Relaxed point defects in CuScSi2O6 (C2/c)

Each is one defect in a periodic cell, named by the atoms that it adds and removes. Nearby atoms may have rearranged, and its site needn't be the most stable one. Unless it was free, the lattice is the bulk crystal's, which may come from another functional.

Si in place of one Cu atom (Cu7O48Sc8Si17, charge +3), loosely relaxed in r2SCAN:
80
Lattice="-9.8037 0 0.0164 -3.7306 0 9.9375 -1.8653 9.2707 4.9687" pbc="T T T"
O -8.967 0.977 0.857
Si -3.425 0.872 1.09
Si -0.466 1.945 1.239
Si -7.311 0.871 1.404
O -1.77 0.979 1.639
O -6.793 2.311 1.84
O -4.26 0.31 2.345
O -2.346 4.394 2.622
O -9.894 2.553 2.734
O -4.844 4.03 3.239
Si -9.278 3.951 3.516
Cu -1.4 6.828 3.725
Cu -6.257 2.339 3.765
Si -3.327 3.88 3.825
Sc -6.271 5.664 3.761
Sc -1.535 0.892 3.882
O -7.793 3.934 4.164
O -2.812 2.397 4.25
O -7.709 7.074 4.345
O -10.282 4.237 4.762
O -8.225 0.238 5.112
O -3.256 4.798 5.168
O -10.676 6.72 5.608
O -5.781 2.209 5.666
O -5.786 5.169 5.748
O -10.702 0.604 5.772
Si -5.305 0.727 6.079
Si -10.188 5.228 6.074
Cu -2.331 2.359 6.208
Sc -7.233 3.573 6.215
Cu -7.231 6.985 6.216
Sc -2.33 7.926 6.207
Si -9.16 0.725 6.353
Si -4.277 5.229 6.358
O -3.763 0.604 6.66
O -8.679 5.169 6.684
O -8.682 2.206 6.766
O -3.79 6.721 6.822
O -6.24 0.241 7.32
O -11.209 4.798 7.263
O -9.201 9.073 7.569
O -4.182 4.238 7.671
O -6.756 7.075 8.089
O -11.668 8.688 8.132
O -11.655 2.398 8.183
O -6.671 3.934 8.266
Sc -12.929 0.889 8.55
Si -11.139 3.881 8.608
Si -6.244 8.529 8.56
Cu -8.206 2.341 8.666
Sc -8.192 5.662 8.67
Cu -3.261 6.832 8.688
Si -10.149 8.527 8.788
Si -5.186 3.949 8.915
O -9.622 4.03 9.193
O -9.624 7.06 9.204
O -4.713 8.602 9.185
O -4.57 2.55 9.695
O -7.234 9.03 9.743
O -12.119 4.395 9.812
O -10.209 0.309 10.084
O -5.134 5.017 10.118
O -7.674 2.313 10.592
O -12.517 6.902 10.575
O -7.669 5.321 10.675
Si -12.025 5.439 11.061
Sc -9.099 3.72 11.185
Cu -9.095 7.006 11.183
Sc -4.197 8.159 11.176
Si -6.171 5.436 11.309
O -10.527 5.324 11.694
O -5.68 6.9 11.792
O -13.061 5.023 12.255
O -10.963 9.028 12.626
O -8.571 7.062 13.164
O -13.483 8.597 13.182
Si -8.047 8.53 13.581
Si -11.952 8.526 13.809
O -6.528 8.69 14.237
O -8.996 9.075 14.799

Si in place of one Cu atom (Cu7O48Sc8Si17, charge +2, atomic moments summing to 0.6 μB), relaxed in r2SCAN:
80
Lattice="-9.8037 0 0.0164 -3.7306 0 9.9375 -1.8653 9.2707 4.9687" pbc="T T T"
O -8.993 1.019 0.859
Si -3.372 0.899 1.091
Si -0.465 2.159 1.239
Si -7.363 0.897 1.403
O -1.743 1.021 1.636
O -6.793 2.32 1.846
O -4.232 0.322 2.329
O -2.343 4.352 2.625
O -9.819 2.366 3.036
O -4.848 4.034 3.241
Si -9.281 3.856 3.595
Cu -1.399 6.831 3.717
Cu -6.261 2.346 3.768
Si -3.332 3.878 3.832
Sc -6.305 5.671 3.76
Sc -1.471 0.94 3.863
O -7.779 3.962 4.212
O -2.833 2.398 4.281
O -7.728 7.096 4.347
O -10.281 4.284 4.805
O -8.215 0.214 5.141
O -3.254 4.841 5.144
O -10.688 6.774 5.634
O -5.786 2.217 5.677
O -5.783 5.21 5.733
O -10.694 0.592 5.777
Si -5.304 0.73 6.071
Si -10.194 5.286 6.097
Cu -2.33 2.352 6.209
Sc -7.233 3.593 6.216
Cu -7.232 7.022 6.216
Sc -2.331 8.022 6.208
Si -4.271 5.285 6.334
Si -9.161 0.728 6.361
O -3.771 0.593 6.655
O -8.682 5.211 6.699
O -8.678 2.215 6.754
O -3.778 6.773 6.798
O -6.251 0.216 7.29
O -11.21 4.84 7.287
O -4.184 4.282 7.625
O -9.224 9.101 7.577
O -6.738 7.098 8.085
O -11.634 2.399 8.154
O -6.685 3.961 8.219
O -11.669 8.638 8.173
Si -6.21 8.552 8.55
Sc -12.993 0.94 8.569
Si -11.133 3.88 8.599
Cu -8.203 2.345 8.664
Sc -8.159 5.67 8.672
Cu -13.068 6.831 8.716
Si -5.184 3.855 8.836
Si -10.142 8.525 8.801
O -9.616 4.035 9.191
O -9.59 7.064 9.212
O -4.692 8.614 9.183
O -4.647 2.364 9.395
O -7.222 9.061 9.714
O -12.122 4.355 9.806
O -10.233 0.32 10.102
O -5.126 4.862 10.101
O -7.672 2.323 10.586
O -12.571 6.83 10.618
O -7.643 5.301 10.671
Si -12.066 5.365 11.085
Sc -9.099 3.719 11.185
Cu -9.097 6.984 11.185
Sc -4.197 8.174 11.176
Si -6.129 5.363 11.285
O -10.553 5.303 11.699
O -5.624 6.828 11.751
O -13.069 4.863 12.267
O -10.974 9.059 12.655
O -8.606 7.067 13.158
O -13.504 8.612 13.185
Si -8.054 8.528 13.568
Si -11.986 8.55 13.819
O -6.528 8.641 14.197
O -8.974 9.104 14.791

Si in place of one Sc atom (Cu8O48Sc7Si17, charge +1), loosely relaxed in r2SCAN:
80
Lattice="-9.8037 0 0.0164 -3.7306 0 9.9375 -1.8653 9.2707 4.9687" pbc="T T T"
O -8.851 0.627 0.728
Si -3.419 0.723 1.189
Si -7.321 0.721 1.312
O -1.889 0.628 1.773
O -6.765 2.18 1.757
O -4.296 0.166 2.45
O -2.308 4.664 2.7
O -9.776 2.418 3.177
O -4.809 4.018 3.205
Si -9.262 3.895 3.62
Cu -6.245 2.273 3.722
Sc -6.303 5.636 3.736
Sc -11.164 1.023 3.752
Si -3.284 3.969 3.814
Cu -1.446 6.936 3.776
O -2.73 2.494 4.244
O -7.736 3.956 4.215
O -7.788 6.979 4.274
O -10.245 4.396 4.817
O -8.258 0.245 5.108
O -3.282 4.881 5.155
O -5.717 2.157 5.669
O -5.811 5.223 5.724
O -10.668 6.862 5.688
O -10.819 0.422 5.801
Si -5.233 0.668 6.105
Si -10.175 5.377 6.11
Cu -2.333 2.478 6.21
Sc -7.235 3.534 6.219
Cu -7.234 6.937 6.219
Sc -2.334 8.214 6.211
Si -9.238 0.666 6.335
Si -4.295 5.375 6.326
O -3.652 0.428 6.639
O -8.66 5.224 6.713
O -3.803 6.861 6.748
O -8.753 2.155 6.769
O -6.213 0.248 7.331
O -11.187 4.88 7.281
O -4.225 4.393 7.618
O -9.121 9.035 7.595
O -11.739 2.493 8.194
O -6.733 3.955 8.222
O -6.683 6.981 8.164
O -11.632 8.618 8.207
Si -11.184 3.968 8.622
Sc -3.306 1.024 8.686
Cu -8.222 2.273 8.716
Sc -8.166 5.637 8.701
Cu -13.027 6.937 8.659
Si -6.186 8.422 8.688
Si -5.207 3.895 8.816
Si -10.1 8.517 8.79
O -9.659 4.018 9.231
O -9.592 7.051 9.238
O -4.694 2.418 9.261
O -4.699 8.504 9.474
O -12.161 4.664 9.734
O -7.243 8.943 9.804
O -10.173 0.164 9.991
O -5.113 4.902 10.093
O -7.705 2.181 10.681
O -7.583 5.378 10.69
O -12.767 7.035 10.76
Si -12.148 5.535 11.114
Cu -4.198 2.329 11.18
Sc -9.101 3.614 11.188
Cu -9.099 6.951 11.187
Si -13.997 8.286 11.195
Si -6.051 5.537 11.259
O -5.431 7.037 11.613
O -10.616 5.377 11.683
O -13.086 4.9 12.279
O -10.957 8.942 12.574
O -13.502 8.503 12.902
O -8.61 7.053 13.136
Si -8.102 8.519 13.586
Si -12.016 8.421 13.689
O -6.57 8.621 14.168
O -9.082 9.035 14.782

One Cu vacancy (Cu15O96Sc16Si32, charge -1), loosely relaxed in r2SCAN:
159
Lattice="11.6691 0 -4.9851 7.9384 -9.2707 4.9523 -7.9384 -9.2707 -4.9523" pbc="T T T"
O 4.692 -8.633 -9.199
Sc 3.264 -10.226 -8.699
O 1.834 -8.633 -8.196
O -0.681 -9.031 -7.624
O 6.283 -9.497 -7.297
O 8.665 -11.497 -6.778
O 8.661 -14.5 -6.746
O 3.788 -9.935 -6.696
O 8.688 -5.27 -6.714
O 3.877 -6.972 -6.48
Si -0.632 -10.008 -6.325
Si 9.164 -10.022 -6.339
Si 4.276 -5.447 -6.277
Sc 7.245 -12.906 -6.222
Cu 2.333 -11.602 -6.217
Sc 2.386 -8.229 -6.242
Cu 7.213 -6.987 -6.22
Sc 7.221 -3.636 -6.216
Si 5.309 -10.026 -6.105
O 5.778 -14.542 -5.727
O 5.827 -11.5 -5.67
O 0.88 -9.915 -5.716
O 5.801 -5.227 -5.692
O 0.901 -6.877 -5.625
O 8.173 -9.511 -5.153
O 3.273 -14.164 -5.135
O -1.628 -9.494 -5.14
O 3.276 -4.817 -5.148
O 10.265 -13.831 -4.799
O 5.375 -9.073 -4.789
O -4.46 -9.026 -4.791
O 10.264 -4.412 -4.811
O 7.731 -16.322 -4.295
O 12.592 -11.766 -4.281
O 2.832 -11.704 -4.284
O 7.729 -7.058 -4.289
O -2.075 -7.049 -4.266
O 12.624 -2.401 -4.283
O 7.771 -13.31 -4.234
O 2.849 -8.671 -4.215
O 12.657 -8.667 -4.242
O 7.76 -4.005 -4.225
Si 8.229 -8.535 -3.853
Si 13.123 -3.875 -3.856
Si 8.269 -17.786 -3.85
Si 3.328 -13.178 -3.842
Si 13.099 -13.249 -3.848
Si -1.571 -8.527 -3.835
Si 3.329 -3.87 -3.839
Sc 6.314 -14.931 -3.739
Cu -3.504 -11.557 -3.716
Cu 6.324 -11.586 -3.74
Sc 1.415 -10.281 -3.745
Sc 11.202 -10.332 -3.749
Cu 1.417 -6.935 -3.711
Cu 11.203 -6.938 -3.748
Sc 6.304 -5.648 -3.729
Cu 6.305 -2.287 -3.736
Si -0.532 -13.153 -3.614
Si 9.3 -13.248 -3.636
Si -5.471 -8.515 -3.611
Si 4.37 -8.534 -3.631
Si 9.28 -3.871 -3.63
O 9.749 -8.667 -3.254
O 4.875 -16.325 -3.187
O 4.85 -13.29 -3.242
O 9.808 -11.763 -3.212
O -0.019 -11.677 -3.194
O -0.055 -8.653 -3.228
O -4.935 -7.051 -3.164
O 4.881 -7.06 -3.184
O 4.846 -3.999 -3.228
O 9.779 -2.395 -3.207
O 12.134 -13.822 -2.679
O 2.342 -13.683 -2.651
O 7.244 -9.046 -2.664
O 2.335 -4.393 -2.656
O 12.14 -4.405 -2.67
O -2.561 -9.04 -2.648
O 9.327 -14.19 -2.317
O -0.484 -14.08 -2.291
O 4.43 -9.506 -2.323
O 14.23 -9.515 -2.343
O -0.476 -4.866 -2.312
O 9.333 -4.838 -2.321
O 1.895 -16.149 -1.827
O 6.79 -11.5 -1.806
O 16.577 -11.502 -1.821
O 11.723 -9.911 -1.765
O 11.695 -6.864 -1.824
O 1.888 -6.85 -1.785
O 6.792 -2.212 -1.807
O 6.818 -14.552 -1.74
O 1.918 -9.915 -1.736
O 6.823 -5.256 -1.745
Si 2.395 -14.682 -1.367
Si 7.296 -10.025 -1.367
Si 17.096 -10.028 -1.388
Si 2.39 -5.369 -1.358
Si 12.199 -5.39 -1.378
Cu 5.369 -16.262 -1.251
Sc 5.367 -12.908 -1.252
Cu 10.264 -11.639 -1.272
Sc 10.27 -8.274 -1.268
Cu 5.365 -6.99 -1.253
Cu 15.186 -6.989 -1.272
Sc 5.367 -3.609 -1.25
Si -1.485 -14.72 -1.17
Cu 0.467 -11.642 -1.237
Si 13.24 -10.024 -1.155
Sc 0.467 -8.271 -1.244
Cu 0.466 -2.334 -1.241
Si 8.337 -14.68 -1.13
Si 3.44 -10.025 -1.142
Si -1.463 -5.386 -1.125
Si 8.343 -5.383 -1.149
Si 3.429 -0.737 -1.133
O -1.087 -16.246 -0.973
O 3.915 -14.552 -0.76
O 8.819 -9.915 -0.772
O 3.91 -5.259 -0.758
O 3.943 -11.501 -0.702
O 13.741 -11.495 -0.711
O -0.988 -9.91 -0.746
O -0.954 -6.862 -0.689
O 8.841 -6.869 -0.742
O 3.947 -2.209 -0.689
O 1.406 -14.197 -0.178
O 6.309 -9.502 -0.186
O 16.122 -9.497 -0.197
O 1.4 -4.852 -0.172
O 13.293 -9.04 0.137
O 8.389 -13.682 0.154
O 3.494 -9.045 0.154
O 8.402 -4.441 0.174
O 5.882 -13.288 0.738
O 10.761 -11.666 0.679
O 10.79 -8.645 0.721
O 5.854 -7.058 0.677
O 5.891 -4.006 0.725
Si 6.365 -8.532 1.122
Sc 4.422 -14.93 1.237
Cu 4.404 -11.59 1.233
Sc 9.325 -10.274 1.238
Cu 9.315 -6.945 1.202
Sc 4.429 -5.649 1.226
Si 7.402 -13.163 1.338
Si 2.507 -8.538 1.344
Si 12.307 -8.528 1.329
O 2.959 -13.31 1.736
O 7.888 -8.664 1.707
O 2.975 -4.006 1.725
O 7.901 -11.688 1.77
O 3.006 -7.061 1.783
O 5.363 -9.077 2.28
O 12.362 -9.502 2.629
O 9.855 -9.917 3.212
Sc 8.347 -8.226 3.738
O 6.949 -9.935 4.188
